Relaxed structures from a DFT study of these cases:
- MoO2Cl2 adsorbed on a full inhibitor layer of butyl(dimethylamino)dimethylsilane (bound by SiMe2(nBu)(NMe2) + H* → SiC6H15* + C2H7N; 2.7 per nm²) on amorphous Al2O3 with 7.2 OH per nm²
- the reaction O-[C6H15Si]* + MoO2Cl2 → O-MoOCl2(O[C6H15Si])* at a full inhibitor layer of butyl(dimethylamino)dimethylsilane (bound by SiMe2(nBu)(NMe2) + H* → SiC6H15* + C2H7N; 2.7 per nm²) on amorphous Al2O3 with 7.2 OH per nm²
- the reaction O-H* + MoO2Cl2 → O-MoO2Cl* + HCl at a full inhibitor layer of butyl(dimethylamino)dimethylsilane (bound by SiMe2(nBu)(NMe2) + H* → SiC6H15* + C2H7N; 2.7 per nm²) on amorphous Al2O3 with 7.2 OH per nm²
- MoO2Cl2 adsorbed on a full inhibitor layer of butyl(dimethylamino)dimethylsilane (bound by SiMe2(nBu)(NMe2) + H* → SiC6H15* + C2H7N; 2.7 per nm²), less one molecule per cell, on amorphous Al2O3 with 7.2 OH per nm²
- the reaction O-H* + MoO2Cl2 → O-MoO2Cl* + HCl at a full inhibitor layer of butyl(dimethylamino)dimethylsilane (bound by SiMe2(nBu)(NMe2) + H* → SiC6H15* + C2H7N; 2.7 per nm²), less one molecule per cell, on amorphous Al2O3 with 7.2 OH per nm²
- the reaction O-[C6H15Si]* + MoO2Cl2 → O-MoOCl2(O[C6H15Si])* at a full inhibitor layer of butyl(dimethylamino)dimethylsilane (bound by SiMe2(nBu)(NMe2) + H* → SiC6H15* + C2H7N; 2.7 per nm²), less one molecule per cell, on amorphous Al2O3 with 7.2 OH per nm²

They can include metastable forms and reference structures, such as a clean host or a free molecule. Learned potentials proposed many of the starting structures, and made any amorphous part.

A slab (Al36C12Cl2H42MoO63Si2), relaxed in r2SCAN+rVV10 with the first 52 atoms held:
158
Lattice="10.3634 0 0 -0.0736 10.699 0 0 0 30" pbc="T T F"
H 0.559 4.656 6
H 9.607 0.713 6.199
H 5.632 10.403 6.731
O 0.467 5.129 6.829
O 9.748 10.666 6.761
H 9.216 6.821 7.071
O 5.081 10.394 7.52
H 5.85 3.325 7.611
H 1.074 0.032 7.696
O 8.667 6.339 7.703
O 9.895 2.857 7.856
O 7.309 9.059 7.923
O 7.394 1.112 8.008
O 5.21 2.731 8.013
O 2.407 3.369 8.13
Al 9.449 4.684 8.081
Al 1.776 5.05 8.104
O 2.843 6.349 8.106
Al 8.641 10.293 8.097
O 1.708 0.529 8.281
Al 1.059 2.227 8.485
Al 5.694 1.061 8.626
O 7.882 4.029 8.639
O 9.609 8.793 8.656
Al 8.473 2.212 8.85
Al 5.698 9.097 8.78
Al 8.071 7.672 8.858
O 3.776 9.044 9.201
Al 3.864 3.176 9.336
O 0.419 4.942 9.326
O 9.387 0.712 9.424
Al 3.141 7.388 9.432
O 4.031 1.361 9.509
O 6.329 7.542 9.528
Al 2.936 10.63 9.5
O 5.972 10.427 9.972
Al 6.879 4.149 10.114
O 0.801 2.328 10.245
O 5.134 4.168 10.174
Al 10.305 8.272 10.16
O 1.593 7.613 10.329
O 9.011 7.104 10.36
O 7.605 2.534 10.503
O 2.728 4.054 10.619
Al 0.226 0.58 10.739
O 4.096 6.629 10.674
Al 0.954 4.024 10.781
O 1.936 10.629 10.955
O 7.274 5.504 11.122
Al 5.875 6.843 11.183
O 9.971 9.604 11.252
Al 4.009 4.947 11.604
Al 5.895 10.124 11.633
Al 8.893 5.927 11.707
O 10.068 4.548 11.967
Al 8.016 1.817 12.089
Al 1.987 7.285 12.077
O 9.731 1.301 12.232
O 6.366 8.444 12.163
O 4.384 10.546 12.454
O 6.894 0.553 12.568
O 2.459 5.654 12.551
O 5.235 5.96 12.612
O 0.274 7.445 12.69
Al 2.553 10.393 12.724
O 4.496 3.593 12.789
Al 10.093 9.151 12.904
O 2.752 8.518 13.069
O 7.622 3.097 13.215
O 2.261 1.475 13.255
O 8.627 5.929 13.518
O 0.888 10.235 13.549
Al 0.389 1.218 13.749
Al 3.487 2.553 13.766
Al 6.005 3.338 13.798
Al 9.698 4.358 13.845
Al 7.052 8.504 13.831
Al 5.278 0.236 14.016
O 8.799 8.658 13.963
Al 2.247 5.433 14.283
Al 5.131 6.143 14.314
O 0.131 2.862 14.416
O 5.035 1.915 14.484
Al 9.962 7.068 14.476
O 0.55 5.528 14.57
O 6.509 9.959 14.73
O 2.604 3.757 14.75
O 6.495 7.141 14.752
O 3.657 10.142 14.787
O 6.032 4.717 14.925
O 3.497 6.56 14.855
H 1.713 3.36 14.957
Al 2.842 8.353 14.963
O 9.439 0.774 15.06
Al 7.635 5.653 15.104
O 1.002 8.052 15.217
O 8.64 4.183 15.395
H 3.387 10.556 15.629
Al 7.93 10.603 15.636
Al 9.136 2.493 15.7
O 8.835 6.796 15.931
H 0.807 8.455 16.081
O 7.518 1.584 16.188
H 8.516 7.647 16.319
Cl 2.263 1.476 16.731
O 3.15 8.505 16.677
H 6.787 1.85 16.75
O 8.111 9.313 16.778
H 2.065 4.191 17.065
H 6.28 7.689 17.142
H 0.072 5.676 17.239
H 5.14 6.33 17.289
O 0.47 9.848 17.32
H 5.409 10.449 17.284
O 9.941 2.489 17.36
H 7.246 3.833 17.613
H 2.478 5.772 17.695
H 8.379 9.514 17.679
C 5.499 7.248 17.762
C 1.943 4.844 17.932
H 4.313 3.471 17.971
H 7.862 5.422 18.037
Si 4.107 8.489 17.984
Mo 0.356 0.634 18.081
C 0.457 5.161 18.124
C 4.912 10.173 18.221
C 7.863 4.37 18.334
H 4.266 0.256 18.47
Si 9.635 3.764 18.475
H 5.944 6.969 18.72
O 9.173 0.445 18.767
C 4.11 3.968 18.926
H 4.632 4.925 18.922
H 0.332 5.872 18.956
H 5.683 10.151 18.997
C 2.612 4.159 19.117
H 2.154 3.178 19.268
H 7.362 4.303 19.302
H 2.077 8.463 19.321
H 2.937 6.956 19.505
C 3.075 8.044 19.494
H 4.54 3.354 19.721
Cl 1.644 0.486 19.93
H 2.42 4.729 20.035
C 9.8 3.159 20.234
H 9.066 2.392 20.483
H 0.422 2.815 20.539
H 5.703 8.107 20.604
H 9.572 4.042 20.842
C 3.598 8.493 20.864
H 3.748 9.579 20.869
H 4.792 6.734 21.2
C 4.899 7.822 21.291
H 2.839 8.294 21.632
C 5.302 8.187 22.713
H 5.43 9.267 22.817
H 6.241 7.712 23.004
H 4.536 7.878 23.428

A slab (Al36C12Cl2H42MoO63Si2), relaxed in r2SCAN+rVV10 with the first 52 atoms held:
158
Lattice="10.3634 0 0 -0.0736 10.699 0 0 0 30" pbc="T T F"
H 0.559 4.656 6
H 9.607 0.713 6.199
H 5.632 10.403 6.731
O 0.467 5.129 6.829
O 9.748 10.666 6.761
H 9.216 6.821 7.071
O 5.081 10.394 7.52
H 5.85 3.325 7.611
H 1.074 0.032 7.696
O 8.667 6.339 7.703
O 9.895 2.857 7.856
O 7.309 9.059 7.923
O 7.394 1.112 8.008
O 5.21 2.731 8.013
O 2.407 3.369 8.13
Al 9.449 4.684 8.081
Al 1.776 5.05 8.104
O 2.843 6.349 8.106
Al 8.641 10.293 8.097
O 1.708 0.529 8.281
Al 1.059 2.227 8.485
Al 5.694 1.061 8.626
O 7.882 4.029 8.639
O 9.609 8.793 8.656
Al 8.473 2.212 8.85
Al 5.698 9.097 8.78
Al 8.071 7.672 8.858
O 3.776 9.044 9.201
Al 3.864 3.176 9.336
O 0.419 4.942 9.326
O 9.387 0.712 9.424
Al 3.141 7.388 9.432
O 4.031 1.361 9.509
O 6.329 7.542 9.528
Al 2.936 10.63 9.5
O 5.972 10.427 9.972
Al 6.879 4.149 10.114
O 0.801 2.328 10.245
O 5.134 4.168 10.174
Al 10.305 8.272 10.16
O 1.593 7.613 10.329
O 9.011 7.104 10.36
O 7.605 2.534 10.503
O 2.728 4.054 10.619
Al 0.226 0.58 10.739
O 4.096 6.629 10.674
Al 0.954 4.024 10.781
O 1.936 10.629 10.955
O 7.274 5.504 11.122
Al 5.875 6.843 11.183
O 9.971 9.604 11.252
Al 4.009 4.947 11.604
Al 5.893 10.11 11.632
Al 8.89 5.934 11.703
O 10.051 4.543 11.955
Al 8.009 1.818 12.089
Al 1.986 7.264 12.083
O 9.736 1.326 12.21
O 6.377 8.446 12.193
O 4.39 10.534 12.456
O 6.876 0.554 12.58
O 2.472 5.647 12.571
O 5.236 5.974 12.621
O 0.264 7.423 12.668
Al 2.561 10.395 12.707
O 4.509 3.573 12.765
Al 10.09 9.126 12.898
O 2.729 8.528 13.06
O 7.624 3.119 13.184
O 2.292 1.438 13.315
O 8.605 5.924 13.514
O 0.875 10.222 13.545
Al 0.389 1.201 13.709
Al 3.477 2.6 13.822
Al 6.003 3.341 13.783
Al 9.666 4.358 13.814
Al 7.058 8.507 13.879
Al 5.351 0.258 13.989
O 8.808 8.615 13.958
Al 2.261 5.365 14.321
Al 5.124 6.149 14.326
O 0.288 2.905 14.359
O 5.055 1.917 14.486
O 0.537 5.505 14.535
Al 9.952 7.036 14.456
H 1.227 3.248 14.68
O 2.617 3.746 14.8
O 6.485 7.149 14.815
O 6.581 9.994 14.782
O 3.786 10.062 14.806
O 9.377 0.91 14.921
O 6.037 4.72 14.913
O 3.49 6.587 14.866
Al 2.834 8.347 14.935
Al 7.633 5.625 15.102
O 0.985 8.022 15.186
O 8.647 4.134 15.348
H 3.636 10.415 15.694
Al 8.001 10.668 15.662
Al 9.16 2.501 15.851
O 8.849 6.744 15.946
H 0.905 8.159 16.139
H 8.543 7.594 16.331
O 7.591 1.575 16.381
O 2.961 8.554 16.688
O 8.387 9.409 16.791
H 4.347 0.881 17.137
H 2.572 0.873 17.191
H 7.129 1.701 17.217
O 10.178 2.516 17.233
H 2.832 3.507 17.445
H 5.356 3.958 17.449
H 3.657 5.861 17.383
H 1.101 5.308 17.454
H 9.017 9.592 17.491
C 3.478 0.519 17.699
H 5.862 9.085 17.914
Si 3.386 9.353 18.028
H 8.633 5.209 18.079
H 0.417 8.63 18.077
H 5.98 5.428 18.212
C 2.726 4.16 18.319
C 5.211 4.653 18.282
C 3.803 5.235 18.271
C 1.308 4.729 18.366
H 0.637 10.347 18.419
Si 10.302 3.462 18.551
C 5.075 8.834 18.631
H 3.508 1.056 18.651
H 7.828 3.761 18.697
C 8.705 4.405 18.816
H 5.107 7.753 18.791
C 0.671 9.348 18.872
O 6.574 1.39 19.137
H 3.675 5.903 19.132
H 2.901 3.528 19.2
H 5.396 4.109 19.214
H 1.223 5.444 19.197
C 2.094 9.047 19.353
H 9.444 7.183 19.621
H 5.33 9.307 19.585
H 9.015 9.659 19.578
H 2.17 8.005 19.684
H 1.182 1.746 19.849
H 8.645 4.851 19.812
C 0.289 2.353 20.022
C 9.961 9.255 19.959
H 9.821 1.662 20.19
H 2.323 9.668 20.23
C 9.727 7.834 20.452
Mo 6.354 1.502 20.806
H 10.25 9.907 20.792
H 0.439 2.924 20.942
H 0.262 7.416 20.91
H 8.927 7.793 21.193
Cl 4.173 1.664 21.31
O 7.14 2.887 21.315
Cl 7.196 10.432 21.834

A slab (Al36C12Cl2H42MoO63Si2), relaxed in r2SCAN+rVV10 with the first 52 atoms held:
158
Lattice="10.3634 0 0 -0.0736 10.699 0 0 0 30" pbc="T T F"
H 0.559 4.656 6
H 9.607 0.713 6.199
H 5.632 10.403 6.731
O 0.467 5.129 6.829
O 9.748 10.666 6.761
H 9.216 6.821 7.071
O 5.081 10.394 7.52
H 5.85 3.325 7.611
H 1.074 0.032 7.696
O 8.667 6.339 7.703
O 9.895 2.857 7.856
O 7.309 9.059 7.923
O 7.394 1.112 8.008
O 5.21 2.731 8.013
O 2.407 3.369 8.13
Al 9.449 4.684 8.081
Al 1.776 5.05 8.104
O 2.843 6.349 8.106
Al 8.641 10.293 8.097
O 1.708 0.529 8.281
Al 1.059 2.227 8.485
Al 5.694 1.061 8.626
O 7.882 4.029 8.639
O 9.609 8.793 8.656
Al 8.473 2.212 8.85
Al 5.698 9.097 8.78
Al 8.071 7.672 8.858
O 3.776 9.044 9.201
Al 3.864 3.176 9.336
O 0.419 4.942 9.326
O 9.387 0.712 9.424
Al 3.141 7.388 9.432
O 4.031 1.361 9.509
O 6.329 7.542 9.528
Al 2.936 10.63 9.5
O 5.972 10.427 9.972
Al 6.879 4.149 10.114
O 0.801 2.328 10.245
O 5.134 4.168 10.174
Al 10.305 8.272 10.16
O 1.593 7.613 10.329
O 9.011 7.104 10.36
O 7.605 2.534 10.503
O 2.728 4.054 10.619
Al 0.226 0.58 10.739
O 4.096 6.629 10.674
Al 0.954 4.024 10.781
O 1.936 10.629 10.955
O 7.274 5.504 11.122
Al 5.875 6.843 11.183
O 9.971 9.604 11.252
Al 4.009 4.947 11.604
Al 5.896 10.123 11.629
Al 8.894 5.926 11.705
O 10.076 4.56 11.968
Al 8.015 1.821 12.092
Al 1.993 7.28 12.081
O 9.725 1.293 12.231
O 6.367 8.446 12.162
O 4.385 10.558 12.439
O 6.886 0.556 12.574
O 2.464 5.642 12.57
O 5.234 5.963 12.615
O 0.284 7.453 12.698
Al 2.559 10.408 12.723
O 4.499 3.589 12.77
Al 10.103 9.164 12.907
O 2.757 8.525 13.058
O 2.258 1.506 13.248
O 7.613 3.102 13.213
O 8.635 5.938 13.517
O 0.898 10.253 13.547
Al 0.392 1.238 13.751
Al 3.496 2.561 13.76
Al 6.001 3.355 13.792
Al 7.056 8.511 13.829
Al 9.712 4.373 13.854
Al 5.3 0.254 13.991
O 8.802 8.672 13.96
Al 2.255 5.431 14.307
Al 5.125 6.155 14.316
O 0.079 2.864 14.392
O 5.044 1.923 14.477
Al 9.973 7.08 14.478
O 0.561 5.536 14.586
O 6.508 9.961 14.73
O 2.8 3.819 14.841
O 6.492 7.152 14.755
O 3.651 10.171 14.756
O 6.032 4.73 14.924
O 3.495 6.589 14.853
Al 2.847 8.372 14.945
O 9.457 0.765 15.082
Al 7.636 5.67 15.092
O 1.007 8.074 15.215
O 8.632 4.204 15.411
H 2.256 3.39 15.533
H 3.383 10.588 15.595
Al 7.933 10.608 15.628
Al 9.126 2.502 15.673
O 8.831 6.819 15.92
O 7.509 1.595 16.15
H 0.807 8.497 16.068
H 8.515 7.671 16.311
H 6.748 1.901 16.649
Cl 2.232 1.559 16.68
O 3.177 8.538 16.653
O 8.129 9.325 16.777
H 1.499 4.428 16.967
H 6.345 7.817 17.237
H 5.362 10.546 17.236
O 0.523 9.897 17.305
O 9.873 2.465 17.394
H 7.145 4.108 17.445
H 5.251 6.422 17.371
H 9.854 5.764 17.491
H 3.952 3.85 17.602
H 1.914 5.974 17.681
H 8.367 9.523 17.687
C 5.552 7.366 17.833
C 1.463 4.998 17.901
Si 4.113 8.567 17.97
Mo 0.325 0.661 18.082
C 4.886 10.27 18.183
C -0.012 5.187 18.274
H 4.235 0.347 18.437
C 7.518 3.864 18.44
Si 9.367 3.631 18.564
C 3.779 4.212 18.62
H 4.228 5.201 18.705
O 9.179 0.363 18.804
H 7.002 2.965 18.793
H 5.963 7.136 18.821
C 2.293 4.265 18.946
H 5.671 10.264 18.946
H 1.919 3.243 19.047
H 7.224 4.68 19.107
H 10.275 5.783 19.195
H 4.311 3.545 19.303
H 2.841 7.051 19.408
H 2.098 8.629 19.354
C 3.064 8.122 19.463
Cl 1.669 0.61 19.899
H 2.149 4.738 19.924
C 9.644 3.044 20.317
H 9.116 2.125 20.567
H 0.321 2.951 20.621
C 3.678 8.458 20.824
H 4.012 9.501 20.83
H 9.21 3.847 20.924
H 4.581 7.852 20.978
H 1.582 6.548 21.299
H 1.884 8.929 21.909
C 2.735 8.246 22.009
C 2.223 6.818 22.141
H 3.051 6.103 22.169
H 3.254 8.533 22.93
H 1.638 6.687 23.054

A slab (Al36C12H42O61Si2), relaxed in r2SCAN+rVV10 with the first 52 atoms held:
153
Lattice="10.3634 0 0 -0.0736 10.699 0 0 0 30" pbc="T T F"
H 0.559 4.656 6
H 9.607 0.713 6.199
H 5.632 10.403 6.731
O 0.467 5.129 6.829
O 9.748 10.666 6.761
H 9.216 6.821 7.071
O 5.081 10.394 7.52
H 5.85 3.325 7.611
H 1.074 0.032 7.696
O 8.667 6.339 7.703
O 9.895 2.857 7.856
O 7.309 9.059 7.923
O 7.394 1.112 8.008
O 5.21 2.731 8.013
O 2.407 3.369 8.13
Al 9.449 4.684 8.081
Al 1.776 5.05 8.104
O 2.843 6.349 8.106
Al 8.641 10.293 8.097
O 1.708 0.529 8.281
Al 1.059 2.227 8.485
Al 5.694 1.061 8.626
O 7.882 4.029 8.639
O 9.609 8.793 8.656
Al 8.473 2.212 8.85
Al 5.698 9.097 8.78
Al 8.071 7.672 8.858
O 3.776 9.044 9.201
Al 3.864 3.176 9.336
O 0.419 4.942 9.326
O 9.387 0.712 9.424
Al 3.141 7.388 9.432
O 4.031 1.361 9.509
O 6.329 7.542 9.528
Al 2.936 10.63 9.5
O 5.972 10.427 9.972
Al 6.879 4.149 10.114
O 0.801 2.328 10.245
O 5.134 4.168 10.174
Al 10.305 8.272 10.16
O 1.593 7.613 10.329
O 9.011 7.104 10.36
O 7.605 2.534 10.503
O 2.728 4.054 10.619
Al 0.226 0.58 10.739
O 4.096 6.629 10.674
Al 0.954 4.024 10.781
O 1.936 10.629 10.955
O 7.274 5.504 11.122
Al 5.875 6.843 11.183
O 9.971 9.604 11.252
Al 4.009 4.947 11.604
Al 5.879 10.116 11.636
Al 8.892 5.927 11.707
O 10.069 4.554 11.959
Al 8.002 1.817 12.093
Al 1.992 7.279 12.082
O 9.721 1.309 12.203
O 6.369 8.453 12.192
O 4.38 10.544 12.482
O 6.863 0.554 12.588
O 2.477 5.654 12.568
O 5.236 5.973 12.619
O 0.285 7.44 12.68
Al 2.547 10.397 12.696
O 4.498 3.597 12.795
Al 10.095 9.141 12.902
O 2.747 8.531 13.071
O 7.6 3.118 13.175
O 2.29 1.443 13.289
O 8.627 5.931 13.515
O 0.885 10.237 13.535
Al 0.362 1.22 13.72
Al 3.501 2.55 13.773
Al 6.009 3.349 13.806
Al 9.704 4.35 13.836
Al 7.073 8.519 13.87
Al 5.363 0.247 14.012
O 8.819 8.616 13.958
Al 2.258 5.409 14.304
Al 5.143 6.158 14.322
O 0.213 2.883 14.369
O 5.05 1.917 14.493
Al 9.957 7.05 14.461
O 0.557 5.521 14.557
H 1.613 3.339 14.811
O 2.575 3.715 14.767
O 6.502 7.154 14.793
O 6.596 9.989 14.793
O 9.399 0.84 14.944
O 6.033 4.729 14.932
O 3.504 6.565 14.875
Al 2.842 8.35 14.944
O 3.832 10.043 14.865
Al 7.651 5.634 15.104
O 0.999 8.035 15.198
O 8.643 4.159 15.353
Al 8 10.677 15.696
Al 9.241 2.515 15.772
H 3.751 10.276 15.801
O 8.857 6.762 15.949
H 0.925 8.154 16.154
O 7.599 1.622 16.304
H 8.555 7.603 16.35
O 2.975 8.533 16.697
O 8.351 9.423 16.847
H 6.932 1.922 16.926
H 4.59 3.176 17.119
H 2.201 4.184 17.105
O 10.184 2.507 17.212
H 6.072 7.773 17.317
H 5.308 10.533 17.328
H 4.948 6.436 17.621
H 8.914 9.623 17.596
C 5.292 7.405 17.99
Si 3.874 8.627 18.044
H 3.921 0.433 18.147
C 4.638 3.378 18.194
C 2.34 4.458 18.155
H 2.863 5.423 18.152
C 4.616 10.353 18.159
H 5.154 4.33 18.329
H 8.119 4.532 18.341
H 0.438 5.45 18.345
H 2.776 2.43 18.715
H 5.251 2.604 18.662
Si 10.15 3.148 18.7
C 3.242 3.417 18.807
C 0.966 4.61 18.817
H 5.748 7.249 18.972
H 7.691 2.998 19.115
C 8.434 3.801 19.092
H 5.196 10.48 19.077
H 1.871 8.964 19.398
H 2.399 7.298 19.467
C 2.762 8.331 19.522
H 1.105 1.27 19.684
C 0.185 1.799 19.939
H 3.314 3.621 19.882
H 1.087 4.887 19.873
H 9.74 1.061 19.952
H 8.4 4.297 20.066
C 3.396 8.602 20.888
H 3.77 9.631 20.918
H 0.293 2.183 20.957
H 4.273 7.956 21.021
H 1.284 6.708 21.364
H 1.608 9.091 21.982
C 2.453 8.398 22.075
H 2.751 6.254 22.232
C 1.928 6.974 22.203
H 2.978 8.676 22.994
H 1.345 6.848 23.117

A slab (Al36C12H42O61Si2), relaxed in r2SCAN+rVV10 with the first 52 atoms held:
153
Lattice="10.3634 0 0 -0.0736 10.699 0 0 0 30" pbc="T T F"
H 0.559 4.656 6
H 9.607 0.713 6.199
H 5.632 10.403 6.731
O 0.467 5.129 6.829
O 9.748 10.666 6.761
H 9.216 6.821 7.071
O 5.081 10.394 7.52
H 5.85 3.325 7.611
H 1.074 0.032 7.696
O 8.667 6.339 7.703
O 9.895 2.857 7.856
O 7.309 9.059 7.923
O 7.394 1.112 8.008
O 5.21 2.731 8.013
O 2.407 3.369 8.13
Al 9.449 4.684 8.081
Al 1.776 5.05 8.104
O 2.843 6.349 8.106
Al 8.641 10.293 8.097
O 1.708 0.529 8.281
Al 1.059 2.227 8.485
Al 5.694 1.061 8.626
O 7.882 4.029 8.639
O 9.609 8.793 8.656
Al 8.473 2.212 8.85
Al 5.698 9.097 8.78
Al 8.071 7.672 8.858
O 3.776 9.044 9.201
Al 3.864 3.176 9.336
O 0.419 4.942 9.326
O 9.387 0.712 9.424
Al 3.141 7.388 9.432
O 4.031 1.361 9.509
O 6.329 7.542 9.528
Al 2.936 10.63 9.5
O 5.972 10.427 9.972
Al 6.879 4.149 10.114
O 0.801 2.328 10.245
O 5.134 4.168 10.174
Al 10.305 8.272 10.16
O 1.593 7.613 10.329
O 9.011 7.104 10.36
O 7.605 2.534 10.503
O 2.728 4.054 10.619
Al 0.226 0.58 10.739
O 4.096 6.629 10.674
Al 0.954 4.024 10.781
O 1.936 10.629 10.955
O 7.274 5.504 11.122
Al 5.875 6.843 11.183
O 9.971 9.604 11.252
Al 4.009 4.947 11.604
Al 5.879 10.117 11.636
Al 8.893 5.926 11.708
O 10.069 4.553 11.959
Al 8.003 1.817 12.094
Al 1.992 7.28 12.081
O 9.722 1.31 12.202
O 6.369 8.453 12.192
O 4.379 10.543 12.484
O 6.863 0.555 12.587
O 2.477 5.655 12.567
O 5.236 5.973 12.619
O 0.284 7.438 12.678
Al 2.545 10.396 12.695
O 4.502 3.596 12.792
Al 10.094 9.14 12.902
O 2.746 8.532 13.071
O 7.604 3.119 13.179
O 2.29 1.441 13.287
O 8.627 5.927 13.518
O 0.884 10.236 13.535
Al 0.36 1.219 13.719
Al 3.502 2.549 13.768
Al 6.011 3.348 13.808
Al 9.702 4.347 13.839
Al 7.072 8.519 13.87
Al 5.359 0.245 14.015
O 8.818 8.612 13.957
Al 2.258 5.408 14.301
Al 5.145 6.157 14.323
O 0.212 2.881 14.37
O 5.05 1.916 14.491
Al 9.956 7.049 14.461
O 0.557 5.52 14.557
H 1.61 3.34 14.8
O 2.573 3.715 14.754
O 6.504 7.153 14.794
O 6.596 9.989 14.792
O 9.388 0.838 14.934
O 6.036 4.728 14.932
O 3.505 6.564 14.875
Al 2.843 8.349 14.944
O 3.836 10.039 14.871
Al 7.654 5.632 15.109
O 0.998 8.035 15.194
O 8.645 4.155 15.362
Al 7.996 10.677 15.697
Al 9.241 2.509 15.777
H 3.758 10.257 15.811
O 8.859 6.763 15.951
H 0.923 8.16 16.15
O 7.598 1.62 16.315
H 8.554 7.604 16.349
O 2.971 8.536 16.696
O 8.344 9.425 16.851
H 6.948 1.915 16.955
O 10.199 2.456 17.201
H 2.362 3.595 17.159
H 4.656 2.65 17.284
H 5.995 7.749 17.279
H 5.256 10.536 17.506
H 2.884 5.199 17.613
H 8.912 9.629 17.596
H 5.31 4.234 17.682
H 4.899 6.407 17.663
C 2.514 4.248 18.023
C 5.252 7.387 17.995
C 4.874 3.33 18.114
Si 3.818 8.588 18.081
H 3.811 0.388 18.249
H 0.607 5.256 18.224
C 4.52 10.322 18.291
Si 0.022 2.973 18.724
C 1.169 4.463 18.737
H 5.632 2.868 18.754
H 8.285 4.293 18.825
C 3.605 3.644 18.9
H 5.75 7.252 18.958
H 1.545 1.078 19.232
H 1.651 8.601 19.154
H 5.04 10.445 19.245
H 3.233 2.728 19.372
H 8.031 2.652 19.435
C 8.729 3.495 19.429
H 2.492 7.123 19.546
C 2.623 8.212 19.484
C 0.701 1.55 19.741
H 3.838 4.334 19.72
H 1.33 4.826 19.76
H 10.301 0.781 19.889
H 8.808 3.864 20.455
H 1.044 1.866 20.73
H 5.086 8.477 20.839
H 3.03 9.869 20.815
C 2.951 8.776 20.869
H 4.18 7.119 21.469
C 4.233 8.215 21.474
H 2.123 8.575 21.559
C 4.486 8.714 22.89
H 4.578 9.803 22.909
H 5.403 8.296 23.308
H 3.662 8.443 23.552

A slab (Al36C12Cl2H42MoO63Si2), relaxed in r2SCAN+rVV10 with the first 52 atoms held:
158
Lattice="10.3634 0 0 -0.0736 10.699 0 0 0 30" pbc="T T F"
H 0.559 4.656 6
H 9.607 0.713 6.199
H 5.632 10.403 6.731
O 0.467 5.129 6.829
O 9.748 10.666 6.761
H 9.216 6.821 7.071
O 5.081 10.394 7.52
H 5.85 3.325 7.611
H 1.074 0.032 7.696
O 8.667 6.339 7.703
O 9.895 2.857 7.856
O 7.309 9.059 7.923
O 7.394 1.112 8.008
O 5.21 2.731 8.013
O 2.407 3.369 8.13
Al 9.449 4.684 8.081
Al 1.776 5.05 8.104
O 2.843 6.349 8.106
Al 8.641 10.293 8.097
O 1.708 0.529 8.281
Al 1.059 2.227 8.485
Al 5.694 1.061 8.626
O 7.882 4.029 8.639
O 9.609 8.793 8.656
Al 8.473 2.212 8.85
Al 5.698 9.097 8.78
Al 8.071 7.672 8.858
O 3.776 9.044 9.201
Al 3.864 3.176 9.336
O 0.419 4.942 9.326
O 9.387 0.712 9.424
Al 3.141 7.388 9.432
O 4.031 1.361 9.509
O 6.329 7.542 9.528
Al 2.936 10.63 9.5
O 5.972 10.427 9.972
Al 6.879 4.149 10.114
O 0.801 2.328 10.245
O 5.134 4.168 10.174
Al 10.305 8.272 10.16
O 1.593 7.613 10.329
O 9.011 7.104 10.36
O 7.605 2.534 10.503
O 2.728 4.054 10.619
Al 0.226 0.58 10.739
O 4.096 6.629 10.674
Al 0.954 4.024 10.781
O 1.936 10.629 10.955
O 7.274 5.504 11.122
Al 5.875 6.843 11.183
O 9.971 9.604 11.252
Al 4.009 4.947 11.604
Al 5.882 10.123 11.638
Al 8.892 5.921 11.702
O 10.071 4.554 11.963
Al 8.006 1.817 12.094
Al 2.002 7.283 12.084
O 9.729 1.32 12.198
O 6.371 8.452 12.181
O 4.383 10.538 12.492
O 6.882 0.544 12.588
O 2.473 5.651 12.566
O 5.237 5.971 12.612
O 0.293 7.451 12.683
Al 2.546 10.397 12.703
O 4.487 3.6 12.802
Al 10.096 9.153 12.904
O 2.748 8.533 13.082
O 7.592 3.117 13.173
O 2.288 1.451 13.284
O 8.64 5.941 13.513
O 0.885 10.246 13.536
Al 0.37 1.234 13.715
Al 3.494 2.555 13.788
Al 6.002 3.335 13.806
Al 9.721 4.351 13.843
Al 7.073 8.516 13.849
Al 5.334 0.233 14.037
O 8.821 8.616 13.964
Al 2.27 5.404 14.304
Al 5.145 6.157 14.314
O 0.223 2.888 14.386
Al 9.977 7.059 14.439
O 5.043 1.91 14.488
O 0.568 5.529 14.562
O 2.585 3.721 14.799
O 6.523 7.141 14.765
O 6.588 9.976 14.792
O 9.383 0.854 14.906
H 1.628 3.347 14.86
O 6.031 4.725 14.913
O 3.511 6.562 14.858
O 3.803 10.057 14.884
Al 2.842 8.342 14.968
Al 7.639 5.614 15.071
O 0.988 8.047 15.214
O 8.644 4.159 15.349
Al 8.065 0.004 15.656
Al 9.231 2.509 15.788
H 3.704 10.306 15.816
O 8.841 6.781 15.927
H 0.914 8.222 16.165
O 7.582 1.608 16.3
H 8.479 8.525 16.486
O 3.004 8.465 16.704
H 9.27 6.517 16.755
O 8.484 9.451 16.804
H 5.238 2.832 17.034
H 6.082 8.33 17.016
H 7.148 1.777 17.142
H 4.012 5.013 17.128
O 10.105 2.504 17.256
H 2.722 2.867 17.382
H 1.439 5.046 17.401
H 4.81 0.314 17.477
H 5.441 6.841 17.726
H 6.25 4.078 17.781
C 5.335 3.492 17.901
C 5.551 7.92 17.877
C 4.107 4.381 18.02
O 0.497 10.2 18.044
H 8.575 5.036 18.116
Si 3.868 8.724 18.061
H 3.18 0.388 18.18
C 2.826 3.582 18.208
C 4.077 10.585 18.244
C 1.561 4.439 18.311
O 9.651 7.762 18.351
Si 0.032 3.386 18.592
Mo 9.524 9.427 18.703
H 5.448 2.868 18.793
H 6.176 8.072 18.761
H 4.226 5.066 18.866
C 8.907 4.457 18.982
H 2.929 2.973 19.114
H 1.664 5.157 19.134
Cl 7.719 0.085 19.187
H 4.601 0.159 19.202
H 8.066 3.825 19.287
H 1.886 8.094 19.321
C 2.956 8.015 19.536
H 3.158 6.939 19.564
H 1.099 1.513 19.834
H 9.101 5.164 19.791
C 0.362 2.286 20.063
H 9.816 1.784 20.401
H 5.229 6.606 20.525
H 5.349 9.108 20.668
H 0.745 2.873 20.903
C 3.247 8.645 20.904
Cl 10.006 9.367 20.93
H 2.945 9.697 20.887
C 4.704 8.551 21.358
C 5.216 7.121 21.488
H 2.615 8.167 21.663
H 6.233 7.099 21.883
H 4.582 6.541 22.164
H 4.801 9.055 22.324
